Relaxed surfaces of BaPd2Al3 (P6/mmm)

Miller indices refer to the conventional cell with roughly a = 5.6 Å, c = 4.3 Å. A slab's termination, or an adsorbate's site, needn't be the most stable one. Unless it was free, the lattice is the bulk crystal's, which may come from another functional.

A (10-11) slab (30 Al, 10 Ba and 20 Pd atoms), relaxed in r2SCAN+rVV10:
60
Lattice="7.0965 0 0 2.3938 10.5534 0 0 0 31.7055" pbc="T T F"
Al 4.615 2.108 8.228
Pd 6.911 3.13 8.828
Pd 4.978 8.479 8.831
Ba 4.539 5.379 8.851
Ba 2.363 10.383 8.907
Al 2.265 2.676 9.447
Al 3.564 0.031 9.529
Al 8.155 5.213 9.625
Al 7.162 7.821 9.662
Pd 2.393 7.283 10.465
Pd 4.709 2.134 10.747
Al 7.084 3.142 11.206
Al 4.717 8.435 11.203
Pd 2.489 4.213 11.549
Pd 7.131 9.56 11.577
Ba 2.331 1.042 12.628
Al 3.561 6.324 12.633
Al 2.357 8.968 12.59
Al 5.962 0.976 12.69
Al 4.74 3.781 12.71
Ba 7.104 6.325 12.679
Pd 7.064 3.113 13.75
Pd 4.673 8.45 13.765
Al 2.369 4.233 14.244
Al 7.114 9.481 14.25
Pd 4.737 5.301 14.818
Pd 2.424 10.535 14.811
Al 7.152 4.768 15.83
Al 1.239 2.133 15.853
Ba 4.788 2.133 15.853
Ba 2.436 7.41 15.853
Al 5.985 7.41 15.853
Al 4.817 10.052 15.875
Pd 2.448 4.285 16.895
Pd 7.232 9.52 16.887
Al 0.11 0.034 17.461
Al 4.856 5.339 17.456
Pd 7.296 6.37 17.94
Pd 2.512 1.153 17.955
Al 4.835 0.486 18.996
Al 3.613 3.291 19.016
Ba 4.865 8.495 19.026
Ba 7.244 3.225 19.077
Al 2.516 5.852 19.116
Al 8.408 8.497 19.072
Pd 4.838 5.26 20.129
Pd 7.087 0.054 20.156
Al 2.491 1.125 20.5
Al 7.252 6.386 20.503
Pd 4.866 2.133 20.958
Pd 2.479 7.537 21.241
Al 4.807 6.999 22.044
Al 3.814 9.607 22.08
Al 6.012 4.235 22.176
Al 7.31 1.591 22.258
Ba 2.51 4.437 22.798
Pd 2.665 1.137 22.877
Pd 6.991 6.341 22.875
Ba 7.43 9.441 22.855
Al 4.96 2.158 23.477
